Relaxed surfaces of Cu9S5 (R-3m)

Miller indices refer to the conventional cell with roughly a = 3.8 Å, c = 47.5 Å. A slab's termination, or an adsorbate's site, needn't be the most stable one. Unless it was free, the lattice is the bulk crystal's, which may come from another functional.

A (01-12) slab (36 Cu and 20 S atoms), relaxed in PBEsol with the first 20 atoms held:
56
Lattice="3.8224 0 0 0 15.9416 0 0 0 27.2412" pbc="T T F"
S 0 10.349 11.328
Cu 1.911 4.67 11.648
S 1.911 7.054 11.981
Cu 0 15.025 11.981
Cu 1.911 9.439 12.315
S 0 3.759 12.635
Cu 1.911 13.565 12.891
Cu 0 6.037 12.953
S 1.911 0.577 13.304
Cu 1.911 2.795 13.614
Cu 0 10.855 13.627
S 0 13.073 13.937
Cu 0 0.086 14.35
Cu 1.911 7.613 14.288
S 1.911 9.891 14.606
Cu 0 4.211 14.926
S 0 6.596 15.26
Cu 1.911 14.567 15.26
Cu 0 8.981 15.593
S 1.911 3.301 15.913
S 0 14.394 6.645
Cu 0 12.322 7.53
S 1.911 10.805 7.604
Cu 1.911 14.109 7.782
Cu 0 15.844 8.236
S 0 7.452 8.322
Cu 1.911 8.727 8.428
Cu 0 5.319 8.909
Cu 0 10.433 9.085
S 1.911 4.233 9.33
Cu 1.911 12.058 9.411
Cu 0 13.796 9.576
Cu 1.911 6.625 9.789
S 0 1.058 10.037
Cu 0 3.247 10.293
Cu 0 8.304 10.409
S 1.911 13.808 10.722
Cu 1.911 0.531 11.067
Cu 0 13.12 16.175
S 0 15.784 16.519
Cu 1.911 5.346 16.832
Cu 1.911 10.403 16.948
S 1.911 12.592 17.204
Cu 0 7.026 17.452
Cu 1.911 15.796 17.666
Cu 0 1.592 17.83
S 0 9.417 17.911
Cu 1.911 3.217 18.156
Cu 1.911 8.331 18.332
Cu 0 4.923 18.813
S 1.911 6.199 18.919
Cu 1.911 13.748 19.005
Cu 0 15.483 19.459
S 0 2.845 19.637
Cu 1.911 1.328 19.712
S 1.911 15.198 20.596

A (10-11) slab (72 Cu and 40 S atoms), relaxed in PBEsol with the first 42 atoms held:
112
Lattice="7.6448 0 0 -1.9112 15.8266 0 0 0 27.349" pbc="T T F"
Cu 0 9.053 11.351
Cu 3.822 9.053 11.351
Cu 0 4.2 11.69
Cu 3.822 4.2 11.69
S 0 1.966 11.847
S 3.822 1.966 11.847
Cu 1.911 14.817 12.055
Cu 5.734 14.817 12.055
Cu 1.911 10.662 12.345
Cu 5.734 10.662 12.345
S 1.911 8.26 12.513
S 5.734 8.26 12.513
Cu 1.911 5.857 12.681
Cu 5.734 5.857 12.681
Cu 1.911 1.702 12.971
Cu 5.734 1.702 12.971
S 0 14.553 13.179
S 3.822 14.553 13.179
Cu 0 12.319 13.335
Cu 3.822 12.319 13.335
Cu 0 7.466 13.674
Cu 3.822 7.466 13.674
S 0 5.171 13.835
S 3.822 5.171 13.835
Cu 0 0.462 14.164
Cu 3.822 0.462 14.164
S 1.911 11.578 14.493
S 5.734 11.578 14.493
Cu 1.911 9.284 14.654
Cu 5.734 9.284 14.654
Cu 1.911 4.431 14.993
Cu 5.734 4.431 14.993
S 1.911 2.197 15.149
S 5.734 2.197 15.149
Cu 0 15.048 15.357
Cu 3.822 15.048 15.357
Cu 0 10.892 15.647
Cu 3.822 10.892 15.647
S 0 8.49 15.815
S 3.822 8.49 15.815
Cu 0 6.088 15.983
Cu 3.822 6.088 15.983
S -0.054 4.629 7.053
S 3.885 4.636 7.059
S 1.729 11.372 7.512
S 5.924 11.358 7.514
Cu 1.915 3.741 7.6
Cu 5.737 3.607 7.837
Cu 3.826 10.911 7.802
S 5.741 1.399 8.016
Cu 3.953 6.545 8.036
Cu -0.122 6.553 8.002
S 1.913 1.546 8.058
Cu 1.938 9.429 8.516
Cu 5.71 9.407 8.504
Cu 0.552 0.022 8.764
Cu 3.273 0.019 8.761
Cu 0.005 11.31 8.988
S 0.01 8.37 9.128
S 3.817 8.352 9.174
Cu 0.057 4.448 9.297
Cu 3.768 4.426 9.3
Cu 3.826 15.494 9.384
Cu 1.897 7.082 9.537
Cu 5.242 11.947 9.596
Cu 2.412 11.952 9.596
Cu 4.446 1.97 9.724
Cu 7.035 1.981 9.721
Cu 5.763 7.226 9.865
S 2.117 14.159 9.943
S 5.535 14.155 9.943
Cu 1.92 1.596 10.352
S 1.915 5.096 10.545
S 5.739 5.104 10.543
Cu 0.002 14.571 10.474
S -0.001 11.322 11.247
S 3.824 11.327 11.262
S 5.737 14.294 16.276
Cu 0 1.759 16.363
Cu 3.823 1.975 16.362
S 1.904 14.761 16.354
Cu 5.728 7.581 16.648
Cu 2.075 12.564 16.641
Cu 1.909 7.645 16.708
Cu 5.688 12.104 16.9
S 2.248 5.445 17.548
Cu 0.364 4.31 17.647
Cu 4.202 4.267 17.619
S 6.06 5.461 17.602
Cu -0.57 15.26 17.743
Cu 4.454 15.225 17.773
S -0.006 11.331 17.928
S 3.604 11.349 17.957
Cu -0.025 8.592 18.144
Cu 3.954 8.681 18.091
Cu 1.977 15.641 18.394
S 0.092 2.349 18.531
S 3.907 2.331 18.595
Cu 1.88 10.087 18.717
Cu 5.785 10.353 18.696
Cu 0.553 13.267 18.748
Cu 3.223 13.316 18.815
Cu 1.761 6.961 19.023
Cu 5.747 7.073 19.027
Cu 1.959 1.355 19.093
Cu 5.856 1.372 19.096
Cu -1.841 15.491 19.847
S 0.275 15.06 19.989
S 3.683 15.095 20.021
S 0.97 8.573 20.219
S 5.219 8.802 20.167
Cu 3.101 8.628 20.341
